Relaxed structures from a DFT study of the reaction O-MoCl4* + H2S → O-MoCl3(SH)* + HCl (co-reactant's ligand exchange; following O-H* + MoCl5 → O-MoCl4* + HCl; the grafted Mo is bonded to one O of the surface) on α-cristobalite SiO2(101) with 4.9 single silanols per nm²

They can include metastable forms and reference structures, such as a clean host or a free molecule. Learned potentials proposed many of the starting structures, and made any amorphous part.

A slab (Cl4H17MoO64SSi32, net moment 1 μB), relaxed in r2SCAN+rVV10 with the first 40 atoms held:
119
Lattice="12.8567 0 0 -2.0524 12.6918 0 0 0 25" pbc="T T F"
H 7.08 2.814 6
H 3.353 5.987 6
H -0.375 9.16 6
H 8.755 12.333 6
H 1.73 0.184 6.474
H 10.859 3.357 6.474
H 7.132 6.53 6.474
H 3.405 9.703 6.474
O 5.86 1.102 7.332
O 2.133 4.275 7.332
O 11.262 7.448 7.332
O 7.535 10.621 7.332
Si 6.589 2.542 7.355
Si 2.862 5.715 7.355
Si -0.866 8.888 7.355
Si 8.264 12.061 7.355
Si 2.254 0.294 7.843
O 9.266 0.518 7.774
Si 11.383 3.467 7.843
O 5.539 3.691 7.774
Si 7.656 6.64 7.843
O 1.812 6.864 7.774
Si 3.929 9.813 7.843
O 10.942 10.037 7.774
O 0 2.816 7.898
O 9.129 5.989 7.898
O 5.402 9.162 7.898
O 1.675 12.335 7.898
Si 5.232 0.017 8.345
O 2.383 1.84 8.29
Si 1.505 3.19 8.345
O 11.512 5.013 8.29
Si 10.634 6.363 8.345
O 7.785 8.186 8.29
Si 6.907 9.536 8.345
O 4.058 11.358 8.29
O 7.806 2.577 8.414
O 4.078 5.75 8.414
O 0.351 8.923 8.414
O 9.48 12.096 8.414
Si 9.107 1.72 8.851
O 10.408 2.676 8.863
Si 5.378 4.89 8.852
O 6.677 5.85 8.863
Si 1.649 8.064 8.85
O 2.95 9.023 8.867
Si 10.777 11.239 8.85
O -0.77 12.186 8.866
O 5.224 0.625 9.843
O 1.545 3.85 9.811
O 10.675 7.012 9.82
O 6.914 10.182 9.825
O 8.928 1.145 10.348
O 5.206 4.287 10.34
O 1.453 7.484 10.347
O 10.55 10.679 10.347
O 0.194 2.108 11.214
O 9.248 5.329 11.223
Si 4.644 0.426 11.334
Si 0.908 3.561 11.259
Si 10.028 6.747 11.269
O 5.498 8.527 11.27
Si 6.289 9.941 11.291
O 1.833 11.681 11.407
O -0.162 4.721 11.608
O 9.009 7.943 11.627
O 3.613 1.611 11.697
O 5.287 11.145 11.677
Si 9.468 1.354 11.862
Si 5.724 4.506 11.861
Si 1.961 7.623 11.875
Si 11.077 10.843 11.866
O 10.944 0.733 12.046
O -0.302 10.186 11.974
O 7.195 3.887 12.09
O 3.445 7.029 12.068
O 9.597 2.92 12.237
O 5.855 6.08 12.189
Si 4.985 7.426 12.344
O 2.068 9.186 12.31
O -1.607 12.392 12.295
O 5.852 0.489 12.4
Si 12.483 1.095 12.353
O 2.082 3.639 12.363
Si 8.736 4.28 12.355
O 11.201 6.752 12.385
O 7.476 9.942 12.385
Si 1.212 10.544 12.356
O 8.445 0.585 12.842
Si 3.386 2.788 12.798
O 4.684 3.755 12.843
Si -0.364 5.852 12.752
O 0.939 6.814 12.83
Si 8.78 9.071 12.768
O 10.061 10.057 12.841
Si 5.105 12.302 12.798
O -0.203 1.829 13.797
O 8.934 4.958 13.822
O 5.111 8.022 13.85
O 1.283 11.108 13.908
O 2.985 2.199 14.247
H 9.828 4.907 14.188
O -0.716 5.139 14.171
H 5.995 8.224 14.183
O 8.416 8.375 14.189
O 4.863 11.581 14.226
H 0.636 1.685 14.256
H -0.38 4.246 14.308
H 8.801 7.515 14.386
H 3.549 9.384 14.596
H 3.577 1.637 14.768
H 4.356 12.072 14.888
Cl -0.43 9.136 15.274
H 2.386 8.241 15.688
Mo 0.903 10.984 15.703
S 3.023 9.418 15.839
Cl -0.885 12.378 15.885
Cl 4.524 0.083 16.078
Cl 0.997 10.454 17.93

A slab (Cl4H17MoO64SSi32, net moment 1 μB), relaxed in r2SCAN+rVV10 with the first 40 atoms held:
119
Lattice="12.8567 0 0 -2.0524 12.6918 0 0 0 25" pbc="T T F"
H 7.08 2.814 6
H 3.353 5.987 6
H -0.375 9.16 6
H 8.755 12.333 6
H 1.73 0.184 6.474
H 10.859 3.357 6.474
H 7.132 6.53 6.474
H 3.405 9.703 6.474
O 5.86 1.102 7.332
O 2.133 4.275 7.332
O 11.262 7.448 7.332
O 7.535 10.621 7.332
Si 6.589 2.542 7.355
Si 2.862 5.715 7.355
Si -0.866 8.888 7.355
Si 8.264 12.061 7.355
Si 2.254 0.294 7.843
O 9.266 0.518 7.774
Si 11.383 3.467 7.843
O 5.539 3.691 7.774
Si 7.656 6.64 7.843
O 1.812 6.864 7.774
Si 3.929 9.813 7.843
O 10.942 10.037 7.774
O 0 2.816 7.898
O 9.129 5.989 7.898
O 5.402 9.162 7.898
O 1.675 12.335 7.898
Si 5.232 0.017 8.345
O 2.383 1.84 8.29
Si 1.505 3.19 8.345
O 11.512 5.013 8.29
Si 10.634 6.363 8.345
O 7.785 8.186 8.29
Si 6.907 9.536 8.345
O 4.058 11.358 8.29
O 7.806 2.577 8.414
O 4.078 5.75 8.414
O 0.351 8.923 8.414
O 9.48 12.096 8.414
Si 1.65 8.064 8.85
Si 10.777 11.241 8.846
Si 9.107 1.719 8.85
O 10.407 2.676 8.863
Si 5.378 4.889 8.852
O 6.677 5.85 8.863
O 2.95 9.023 8.868
O -0.769 12.187 8.866
O 5.228 0.629 9.841
O 1.549 3.857 9.808
O 10.661 7.006 9.826
O 6.916 10.181 9.826
O 8.933 1.126 10.34
O 5.204 4.284 10.339
O 1.454 7.484 10.347
O 10.554 10.678 10.342
O 0.192 2.119 11.203
Si 4.658 0.427 11.334
Si 0.913 3.568 11.256
O 9.249 5.341 11.267
Si 10.032 6.756 11.29
O 5.513 8.516 11.271
Si 6.295 9.935 11.293
O 1.857 11.676 11.409
O -0.153 4.728 11.61
O 3.619 1.603 11.702
O 9.031 7.962 11.661
O 5.288 11.134 11.683
Si 9.482 1.34 11.85
Si 5.732 4.494 11.858
Si 1.974 7.618 11.871
Si -1.756 10.856 11.851
O 10.96 0.719 12.036
O -0.284 10.186 11.952
O 7.2 3.865 12.075
O 3.457 7.021 12.052
O 9.61 2.908 12.205
O 5.867 6.068 12.191
Si 12.496 1.097 12.339
Si 4.997 7.414 12.342
O 2.085 9.181 12.308
Si 1.228 10.538 12.348
O -1.572 12.407 12.269
O 5.87 0.495 12.395
O 2.087 3.636 12.359
Si 8.738 4.258 12.366
O 11.22 6.764 12.391
O 7.479 9.942 12.389
O 8.464 0.572 12.838
Si 3.39 2.785 12.798
O 4.69 3.748 12.843
Si -0.35 5.857 12.757
O 0.958 6.813 12.834
Si 8.802 9.109 12.784
O 10.085 10.093 12.84
Si 5.116 12.299 12.797
O -0.191 1.824 13.787
O 5.109 8.008 13.85
O 8.91 4.868 13.859
O 1.278 11.096 13.903
H 0.656 1.692 14.236
O 2.982 2.199 14.247
H 9.808 4.873 14.215
O -0.697 5.146 14.178
H 5.991 8.183 14.203
O 8.447 8.477 14.234
O 4.864 11.587 14.228
H -0.364 4.251 14.312
H 3.554 9.399 14.595
H 9.083 7.904 14.668
H 3.568 1.632 14.769
H 4.36 12.084 14.887
Cl -0.439 9.111 15.252
H 2.391 8.232 15.661
Mo 0.89 10.968 15.695
S 3.017 9.412 15.833
Cl -0.904 12.354 15.866
Cl 4.5 0.067 16.088
Cl 0.967 10.424 17.919

A slab (Cl4H17MoO64SSi32, net moment 1 μB), relaxed in r2SCAN+rVV10 with the first 40 atoms held:
119
Lattice="12.8567 0 0 -2.0524 12.6918 0 0 0 25" pbc="T T F"
H 7.08 2.814 6
H 3.353 5.987 6
H -0.375 9.16 6
H 8.755 12.333 6
H 1.73 0.184 6.474
H 10.859 3.357 6.474
H 7.132 6.53 6.474
H 3.405 9.703 6.474
O 5.86 1.102 7.332
O 2.133 4.275 7.332
O 11.262 7.448 7.332
O 7.535 10.621 7.332
Si 6.589 2.542 7.355
Si 2.862 5.715 7.355
Si -0.866 8.888 7.355
Si 8.264 12.061 7.355
Si 2.254 0.294 7.843
O 9.266 0.518 7.774
Si 11.383 3.467 7.843
O 5.539 3.691 7.774
Si 7.656 6.64 7.843
O 1.812 6.864 7.774
Si 3.929 9.813 7.843
O 10.942 10.037 7.774
O 0 2.816 7.898
O 9.129 5.989 7.898
O 5.402 9.162 7.898
O 1.675 12.335 7.898
Si 5.232 0.017 8.345
O 2.383 1.84 8.29
Si 1.505 3.19 8.345
O 11.512 5.013 8.29
Si 10.634 6.363 8.345
O 7.785 8.186 8.29
Si 6.907 9.536 8.345
O 4.058 11.358 8.29
O 7.806 2.577 8.414
O 4.078 5.75 8.414
O 0.351 8.923 8.414
O 9.48 12.096 8.414
Si 9.103 1.719 8.848
Si 1.646 8.063 8.848
Si 10.777 11.24 8.845
O 10.409 2.67 8.865
Si 5.38 4.895 8.854
O 6.682 5.849 8.863
O 2.95 9.019 8.868
O -0.772 12.19 8.866
O 1.551 3.814 9.833
O 10.657 7.008 9.823
O 6.963 10.163 9.828
O 5.251 0.613 9.85
O 8.88 1.14 10.336
O 1.417 7.475 10.335
O 10.56 10.664 10.334
O 5.202 4.343 10.361
O 5.519 8.478 11.217
Si 4.652 0.401 11.331
O 0.119 2.146 11.258
Si 0.914 3.556 11.289
O 9.293 5.295 11.253
Si 10.03 6.737 11.282
Si 6.316 9.888 11.276
O 1.788 11.686 11.37
O -0.108 4.754 11.633
O 5.293 11.093 11.608
O 3.647 1.61 11.682
O 8.989 7.913 11.652
Si 9.428 1.314 11.848
Si 5.72 4.547 11.885
Si 1.946 7.633 11.853
Si 11.07 10.845 11.854
O 10.899 0.661 11.971
O 3.421 7.001 11.996
O -0.315 10.183 12
O 7.188 3.915 12.082
O 2.083 9.202 12.243
Si 12.417 1.072 12.329
O 9.562 2.87 12.256
O 5.824 6.107 12.301
Si 4.936 7.455 12.327
Si 1.21 10.544 12.337
O -1.624 12.401 12.264
O 5.832 0.384 12.437
O 2.073 3.555 12.415
Si 8.737 4.256 12.372
O 11.216 6.77 12.379
O 7.454 9.869 12.419
O 8.419 0.527 12.83
Si 3.43 2.762 12.808
O 4.682 3.775 12.848
Si -0.35 5.885 12.77
O 0.94 6.862 12.85
Si 8.802 9.049 12.802
O 10.04 10.087 12.823
Si 5.11 12.205 12.77
O -0.287 1.785 13.787
O 8.893 4.916 13.848
O 5.056 8.238 13.75
O 1.302 11.081 13.898
H 9.79 5.01 14.194
O -0.713 5.18 14.188
O 4.881 11.487 14.204
O 3.337 2.128 14.296
O 8.72 8.404 14.277
H 5.112 10.553 14.272
H -0.328 4.315 14.364
H 8.26 7.567 14.385
H 4.369 8.103 14.412
H -0.177 1.194 14.542
H 2.584 1.567 14.529
H 4.905 0.488 14.954
Cl -0.748 9.246 15.378
Cl 2.532 9.006 15.694
Mo 0.939 10.718 15.665
Cl -0.602 12.553 15.715
S 2.876 12.503 16.12
H 4.09 0.692 16.697
Cl 0.984 10.782 17.957

A slab (Cl4H17MoO64SSi32, net moment 1 μB), relaxed in r2SCAN+rVV10 with the first 40 atoms held:
119
Lattice="12.8567 0 0 -2.0524 12.6918 0 0 0 25" pbc="T T F"
H 7.08 2.814 6
H 3.353 5.987 6
H -0.375 9.16 6
H 8.755 12.333 6
H 1.73 0.184 6.474
H 10.859 3.357 6.474
H 7.132 6.53 6.474
H 3.405 9.703 6.474
O 5.86 1.102 7.332
O 2.133 4.275 7.332
O 11.262 7.448 7.332
O 7.535 10.621 7.332
Si 6.589 2.542 7.355
Si 2.862 5.715 7.355
Si -0.866 8.888 7.355
Si 8.264 12.061 7.355
Si 2.254 0.294 7.843
O 9.266 0.518 7.774
Si 11.383 3.467 7.843
O 5.539 3.691 7.774
Si 7.656 6.64 7.843
O 1.812 6.864 7.774
Si 3.929 9.813 7.843
O 10.942 10.037 7.774
O 0 2.816 7.898
O 9.129 5.989 7.898
O 5.402 9.162 7.898
O 1.675 12.335 7.898
Si 5.232 0.017 8.345
O 2.383 1.84 8.29
Si 1.505 3.19 8.345
O 11.512 5.013 8.29
Si 10.634 6.363 8.345
O 7.785 8.186 8.29
Si 6.907 9.536 8.345
O 4.058 11.358 8.29
O 7.806 2.577 8.414
O 4.078 5.75 8.414
O 0.351 8.923 8.414
O 9.48 12.096 8.414
Si 9.107 1.72 8.849
Si 1.65 8.064 8.849
Si 10.776 11.24 8.849
O 10.408 2.676 8.863
Si 5.379 4.89 8.852
O 6.678 5.85 8.863
O 2.95 9.024 8.867
O -0.77 12.186 8.867
O 5.225 0.626 9.843
O 1.547 3.851 9.811
O 10.67 7.012 9.821
O 6.912 10.184 9.824
O 8.927 1.137 10.343
O 5.208 4.285 10.339
O 1.464 7.479 10.346
O 10.547 10.679 10.345
O 0.192 2.119 11.216
O 9.249 5.338 11.24
Si 4.646 0.432 11.334
Si 0.913 3.568 11.262
Si 10.03 6.754 11.277
O 5.502 8.527 11.274
Si 6.291 9.941 11.292
O 1.835 11.688 11.415
O -0.151 4.733 11.61
O 9.019 7.955 11.64
O 3.617 1.616 11.697
O 5.285 11.142 11.681
Si 9.476 1.352 11.853
Si 5.73 4.504 11.859
Si 1.971 7.627 11.873
Si 11.083 10.849 11.86
O 10.95 0.726 12.034
O -0.3 10.186 11.962
O 7.2 3.881 12.086
O 3.454 7.04 12.087
O 9.606 2.918 12.218
O 5.862 6.079 12.184
Si 12.487 1.097 12.348
O 2.071 9.191 12.303
O -1.594 12.399 12.283
O 5.859 0.497 12.397
O 2.086 3.642 12.366
Si 8.741 4.273 12.358
O 11.21 6.762 12.387
Si 4.999 7.428 12.357
O 7.48 9.953 12.382
Si 1.211 10.547 12.356
O 8.454 0.586 12.838
Si 3.392 2.791 12.801
O 4.689 3.758 12.843
Si -0.355 5.863 12.755
O 0.949 6.825 12.833
Si 8.786 9.09 12.773
O 10.07 10.072 12.845
Si 5.111 12.309 12.789
O -0.208 1.822 13.796
O 8.936 4.921 13.837
O 5.15 8.018 13.861
O 1.263 11.093 13.912
O 2.998 2.199 14.25
H 9.832 4.881 14.196
O -0.71 5.155 14.175
H 6.046 8.153 14.197
O 8.411 8.417 14.202
O 4.865 11.604 14.23
H 0.615 1.652 14.274
H -0.349 4.275 14.331
H 8.901 7.642 14.49
H 3.591 1.631 14.764
H 3.787 9.929 14.841
H 2.554 8.398 14.894
H 4.362 12.119 14.88
Cl -0.427 9.102 15.303
Mo 0.901 10.955 15.715
S 2.98 9.338 15.757
Cl -0.884 12.367 15.857
Cl 4.542 0.049 16.072
Cl 0.98 10.49 17.947

A slab (Cl4H15MoO64Si32, net moment 1 μB), relaxed in r2SCAN+rVV10 with the first 40 atoms held:
116
Lattice="12.8567 0 0 -2.0524 12.6918 0 0 0 25" pbc="T T F"
H 7.08 2.814 6
H 3.353 5.987 6
H -0.375 9.16 6
H 8.755 12.333 6
H 1.73 0.184 6.474
H 10.859 3.357 6.474
H 7.132 6.53 6.474
H 3.405 9.703 6.474
O 5.86 1.102 7.332
O 2.133 4.275 7.332
O 11.262 7.448 7.332
O 7.535 10.621 7.332
Si 6.589 2.542 7.355
Si 2.862 5.715 7.355
Si -0.866 8.888 7.355
Si 8.264 12.061 7.355
Si 2.254 0.294 7.843
O 9.266 0.518 7.774
Si 11.383 3.467 7.843
O 5.539 3.691 7.774
Si 7.656 6.64 7.843
O 1.812 6.864 7.774
Si 3.929 9.813 7.843
O 10.942 10.037 7.774
O 0 2.816 7.898
O 9.129 5.989 7.898
O 5.402 9.162 7.898
O 1.675 12.335 7.898
Si 5.232 0.017 8.345
O 2.383 1.84 8.29
Si 1.505 3.19 8.345
O 11.512 5.013 8.29
Si 10.634 6.363 8.345
O 7.785 8.186 8.29
Si 6.907 9.536 8.345
O 4.058 11.358 8.29
O 7.806 2.577 8.414
O 4.078 5.75 8.414
O 0.351 8.923 8.414
O 9.48 12.096 8.414
Si 1.65 8.065 8.846
Si 10.775 11.24 8.848
Si 9.102 1.718 8.85
O 10.409 2.67 8.865
Si 5.378 4.893 8.852
O 6.681 5.847 8.864
O 2.95 9.024 8.867
O -0.77 12.186 8.867
O 5.265 0.639 9.84
O 1.529 3.805 9.837
O 10.659 6.993 9.832
O 6.974 10.17 9.821
O 8.876 1.134 10.336
O 1.453 7.491 10.344
O 10.546 10.671 10.34
O 5.181 4.329 10.35
O 5.542 8.478 11.227
Si 4.668 0.403 11.316
O 0.168 2.11 11.32
Si 0.934 3.533 11.31
O 9.33 5.265 11.281
Si 10.052 6.711 11.301
Si 6.34 9.886 11.269
O 1.813 11.675 11.283
O 5.308 11.08 11.602
O 3.658 1.587 11.711
O -0.111 4.713 11.678
O 9.01 7.878 11.686
Si 9.446 1.285 11.844
O 10.916 0.63 11.934
Si 5.737 4.507 11.864
Si 2.007 7.645 11.854
O -0.299 10.171 11.944
Si 11.07 10.826 11.858
O 7.204 3.853 11.996
O 3.482 7.036 12.013
Si 1.218 10.55 12.248
O 9.586 2.838 12.267
O 5.865 6.064 12.28
O 2.106 9.218 12.271
O -1.63 12.363 12.32
O 5.837 0.349 12.43
Si 12.417 1.042 12.384
O 2.119 3.58 12.402
Si 8.733 4.209 12.362
O 11.252 6.736 12.39
Si 5.017 7.431 12.35
O 7.494 9.88 12.392
O 8.432 0.501 12.832
Si 3.44 2.751 12.831
O 4.724 3.733 12.848
Si -0.289 5.885 12.775
O 0.994 6.867 12.838
Si 8.811 9.033 12.815
O 10.095 10.012 12.838
Si 5.121 12.183 12.766
O 5.232 8.052 13.835
O 1.304 11.21 13.791
O 12.49 1.605 13.894
O 8.783 4.833 13.856
H 5.034 8.982 14.003
H -0.404 2.548 14.074
O 4.938 11.325 14.132
H 9.639 5.049 14.239
O -0.516 5.151 14.214
O 3.138 2.154 14.294
O 8.657 8.422 14.299
H 7.831 7.971 14.501
H 3.812 1.681 14.794
H 4.524 11.745 14.899
H -0.194 5.598 15
Cl -0.269 9.157 15.304
Mo 1.216 10.901 15.551
Cl 2.751 12.646 16.064
Cl 2.698 9.472 16.46
Cl -0.284 11.987 16.809

A slab (Cl4H15MoO64Si32, net moment 1 μB), relaxed in r2SCAN+rVV10 with the first 40 atoms held:
116
Lattice="12.8567 0 0 -2.0524 12.6918 0 0 0 25" pbc="T T F"
H 7.08 2.814 6
H 3.353 5.987 6
H -0.375 9.16 6
H 8.755 12.333 6
H 1.73 0.184 6.474
H 10.859 3.357 6.474
H 7.132 6.53 6.474
H 3.405 9.703 6.474
O 5.86 1.102 7.332
O 2.133 4.275 7.332
O 11.262 7.448 7.332
O 7.535 10.621 7.332
Si 6.589 2.542 7.355
Si 2.862 5.715 7.355
Si -0.866 8.888 7.355
Si 8.264 12.061 7.355
Si 2.254 0.294 7.843
O 9.266 0.518 7.774
Si 11.383 3.467 7.843
O 5.539 3.691 7.774
Si 7.656 6.64 7.843
O 1.812 6.864 7.774
Si 3.929 9.813 7.843
O 10.942 10.037 7.774
O 0 2.816 7.898
O 9.129 5.989 7.898
O 5.402 9.162 7.898
O 1.675 12.335 7.898
Si 5.232 0.017 8.345
O 2.383 1.84 8.29
Si 1.505 3.19 8.345
O 11.512 5.013 8.29
Si 10.634 6.363 8.345
O 7.785 8.186 8.29
Si 6.907 9.536 8.345
O 4.058 11.358 8.29
O 7.806 2.577 8.414
O 4.078 5.75 8.414
O 0.351 8.923 8.414
O 9.48 12.096 8.414
Si 1.647 8.063 8.848
Si 10.776 11.24 8.843
Si 9.108 1.718 8.856
O 10.408 2.675 8.863
Si 5.377 4.893 8.857
O 6.68 5.847 8.864
O 2.949 9.021 8.868
O -0.77 12.186 8.867
O 5.254 0.64 9.839
O 1.535 3.835 9.819
O 10.652 7.007 9.823
O 6.957 10.153 9.832
O 1.421 7.487 10.34
O 10.54 10.668 10.331
O 8.941 1.138 10.354
O 5.183 4.336 10.362
O 0.15 2.113 11.23
Si 4.649 0.394 11.311
Si 0.893 3.552 11.267
O 9.269 5.312 11.263
Si 10.023 6.744 11.285
O 5.501 8.495 11.265
Si 6.32 9.892 11.286
O 1.817 11.653 11.281
O -0.151 4.726 11.631
O 5.309 11.109 11.61
O 3.616 1.568 11.697
O 8.994 7.93 11.653
Si 11.068 10.843 11.843
Si 9.448 1.336 11.883
Si 5.698 4.52 11.891
Si 1.955 7.614 11.861
O -0.313 10.171 11.948
O 3.435 7.01 11.997
O 10.926 0.722 12.103
O 7.171 3.895 12.068
Si 1.21 10.534 12.249
O 9.554 2.897 12.269
O 5.803 6.074 12.32
O 2.07 9.187 12.285
O -1.597 12.391 12.26
O 5.818 0.374 12.422
Si 12.473 1.083 12.369
O 2.07 3.585 12.371
Si 8.709 4.27 12.379
O 11.216 6.771 12.375
Si 4.95 7.443 12.375
O 7.468 9.884 12.418
O 8.409 0.546 12.838
Si 3.382 2.746 12.795
O 4.674 3.712 12.849
Si -0.362 5.868 12.764
O 0.943 6.826 12.835
Si 8.808 9.058 12.809
O 10.062 10.081 12.831
Si 5.107 12.216 12.769
O -0.167 1.76 13.833
O 1.306 11.21 13.782
O 8.829 4.926 13.856
O 5.099 8.06 13.862
H 5.002 9.007 14.019
O 4.911 11.372 14.141
H 0.728 1.722 14.198
O 2.982 2.13 14.24
H 9.716 5.055 14.215
O -0.725 5.181 14.19
O 8.725 8.418 14.285
H -0.371 4.305 14.372
H 8.115 7.69 14.435
H 3.627 1.654 14.782
H 4.483 11.801 14.894
Cl -0.422 9.326 15.332
Mo 1.101 11.018 15.55
Cl 4.726 0.072 16.012
Cl -0.441 12.278 16.592
Cl 2.465 9.642 16.683

A slab (Cl3H16MoO64SSi32, net moment 1 μB), relaxed in r2SCAN+rVV10 with the first 40 atoms held:
117
Lattice="12.8567 0 0 -2.0524 12.6918 0 0 0 25" pbc="T T F"
H 7.08 2.814 6
H 3.353 5.987 6
H -0.375 9.16 6
H 8.755 12.333 6
H 1.73 0.184 6.474
H 10.859 3.357 6.474
H 7.132 6.53 6.474
H 3.405 9.703 6.474
O 5.86 1.102 7.332
O 2.133 4.275 7.332
O 11.262 7.448 7.332
O 7.535 10.621 7.332
Si 6.589 2.542 7.355
Si 2.862 5.715 7.355
Si -0.866 8.888 7.355
Si 8.264 12.061 7.355
Si 2.254 0.294 7.843
O 9.266 0.518 7.774
Si 11.383 3.467 7.843
O 5.539 3.691 7.774
Si 7.656 6.64 7.843
O 1.812 6.864 7.774
Si 3.929 9.813 7.843
O 10.942 10.037 7.774
O 0 2.816 7.898
O 9.129 5.989 7.898
O 5.402 9.162 7.898
O 1.675 12.335 7.898
Si 5.232 0.017 8.345
O 2.383 1.84 8.29
Si 1.505 3.19 8.345
O 11.512 5.013 8.29
Si 10.634 6.363 8.345
O 7.785 8.186 8.29
Si 6.907 9.536 8.345
O 4.058 11.358 8.29
O 7.806 2.577 8.414
O 4.078 5.75 8.414
O 0.351 8.923 8.414
O 9.48 12.096 8.414
Si 1.647 8.063 8.849
Si 10.776 11.24 8.843
Si 9.107 1.718 8.855
O 10.408 2.675 8.863
Si 5.377 4.893 8.856
O 6.68 5.847 8.864
O 2.95 9.021 8.868
O -0.77 12.186 8.867
O 5.256 0.639 9.839
O 1.539 3.832 9.821
O 10.651 7.004 9.825
O 6.956 10.152 9.831
O 1.422 7.489 10.342
O 10.538 10.673 10.333
O 8.937 1.136 10.352
O 5.182 4.335 10.36
O 0.15 2.108 11.225
Si 4.65 0.389 11.31
Si 0.895 3.545 11.267
O 9.264 5.313 11.265
Si 10.022 6.743 11.288
O 5.496 8.497 11.267
Si 6.318 9.894 11.285
O 1.823 11.647 11.277
O -0.147 4.722 11.628
O 5.31 11.113 11.607
O 3.617 1.563 11.695
O 8.997 7.93 11.659
Si 11.072 10.842 11.844
Si 9.446 1.336 11.879
Si 5.698 4.518 11.888
Si 1.953 7.62 11.862
O -0.31 10.171 11.941
O 3.432 7.011 12.001
O 10.924 0.718 12.095
O 7.17 3.89 12.066
O 9.556 2.897 12.265
O 5.803 6.073 12.315
O 2.068 9.189 12.291
Si 1.211 10.541 12.262
O -1.599 12.39 12.271
O 5.817 0.374 12.425
Si 12.469 1.081 12.366
O 2.067 3.573 12.377
Si 8.706 4.267 12.378
O 11.215 6.76 12.379
Si 4.949 7.44 12.373
O 7.467 9.887 12.415
O 8.409 0.549 12.837
Si 3.386 2.74 12.795
O 4.672 3.713 12.847
Si -0.359 5.861 12.763
O 0.94 6.829 12.837
Si 8.807 9.063 12.81
O 10.066 10.078 12.832
Si 5.107 12.218 12.768
O -0.183 1.772 13.827
O 1.288 11.222 13.778
O 8.821 4.916 13.858
O 5.108 8.052 13.864
H 4.975 8.995 14.023
O 4.921 11.374 14.142
H 0.7 1.711 14.215
O 3.002 2.124 14.245
H 9.705 5.069 14.214
O -0.702 5.165 14.19
H -0.407 4.258 14.323
O 8.715 8.433 14.29
H 8.042 7.768 14.46
H 3.662 1.67 14.785
H 4.465 11.793 14.884
Cl -0.538 9.436 15.394
Mo 1.01 11.109 15.56
Cl 4.738 0.051 16.058
H 1.734 8.56 16.564
S 2.45 9.702 16.632
Cl -0.452 12.383 16.724

A slab (Cl3H16MoO64SSi32, net moment 1 μB), relaxed in r2SCAN+rVV10 with the first 40 atoms held:
117
Lattice="12.8567 0 0 -2.0524 12.6918 0 0 0 25" pbc="T T F"
H 7.08 2.814 6
H 3.353 5.987 6
H -0.375 9.16 6
H 8.755 12.333 6
H 1.73 0.184 6.474
H 10.859 3.357 6.474
H 7.132 6.53 6.474
H 3.405 9.703 6.474
O 5.86 1.102 7.332
O 2.133 4.275 7.332
O 11.262 7.448 7.332
O 7.535 10.621 7.332
Si 6.589 2.542 7.355
Si 2.862 5.715 7.355
Si -0.866 8.888 7.355
Si 8.264 12.061 7.355
Si 2.254 0.294 7.843
O 9.266 0.518 7.774
Si 11.383 3.467 7.843
O 5.539 3.691 7.774
Si 7.656 6.64 7.843
O 1.812 6.864 7.774
Si 3.929 9.813 7.843
O 10.942 10.037 7.774
O 0 2.816 7.898
O 9.129 5.989 7.898
O 5.402 9.162 7.898
O 1.675 12.335 7.898
Si 5.232 0.017 8.345
O 2.383 1.84 8.29
Si 1.505 3.19 8.345
O 11.512 5.013 8.29
Si 10.634 6.363 8.345
O 7.785 8.186 8.29
Si 6.907 9.536 8.345
O 4.058 11.358 8.29
O 7.806 2.577 8.414
O 4.078 5.75 8.414
O 0.351 8.923 8.414
O 9.48 12.096 8.414
Si 1.647 8.063 8.848
Si 10.775 11.24 8.843
Si 9.108 1.719 8.855
O 10.408 2.676 8.863
Si 5.377 4.893 8.857
O 6.68 5.847 8.864
O 2.949 9.022 8.867
O -0.771 12.186 8.867
O 5.256 0.642 9.838
O 1.536 3.835 9.819
O 10.649 7.006 9.825
O 6.955 10.156 9.831
O 1.428 7.488 10.342
O 10.534 10.665 10.329
O 8.944 1.136 10.353
O 5.185 4.333 10.36
O 0.147 2.118 11.231
Si 4.648 0.394 11.309
Si 0.893 3.555 11.266
O 9.261 5.321 11.269
Si 10.022 6.749 11.289
O 5.505 8.5 11.271
Si 6.322 9.899 11.287
O 1.821 11.653 11.276
O -0.151 4.73 11.627
O 5.31 11.114 11.616
O 3.617 1.57 11.694
O 9 7.94 11.661
Si 11.075 10.842 11.837
Si 9.451 1.34 11.881
Si 5.7 4.517 11.889
Si 1.959 7.621 11.862
O -0.308 10.169 11.932
O 3.439 7.018 12.006
O 10.927 0.723 12.108
O 7.172 3.889 12.069
O -1.594 12.392 12.248
O 9.56 2.903 12.26
O 5.809 6.072 12.31
O 2.073 9.192 12.287
Si 1.211 10.542 12.256
O 5.817 0.379 12.423
Si 12.477 1.082 12.367
O 2.069 3.587 12.372
Si 8.708 4.271 12.38
O 11.216 6.771 12.379
Si 4.958 7.441 12.375
O 7.476 9.901 12.413
O 8.409 0.556 12.838
Si 3.382 2.747 12.792
O 4.673 3.714 12.849
Si -0.359 5.87 12.763
O 0.946 6.828 12.833
Si 8.813 9.073 12.811
O 10.076 10.085 12.839
Si 5.108 12.225 12.77
O -0.157 1.748 13.836
O 1.285 11.214 13.778
O 8.827 4.914 13.862
O 5.131 8.047 13.867
H 4.987 8.985 14.035
O 4.917 11.387 14.148
H 0.743 1.713 14.189
O 2.982 2.133 14.238
H 9.713 5.063 14.215
O -0.715 5.181 14.19
O 8.713 8.448 14.294
H -0.365 4.301 14.363
H 8.034 7.79 14.464
H 3.616 1.619 14.757
H 4.516 11.829 14.908
Cl -0.227 9.141 15.363
Mo 1.231 10.893 15.556
Cl 4.698 0.063 16.051
H -1.386 11.271 16.566
S -0.351 12.135 16.639
Cl 2.659 9.601 16.733
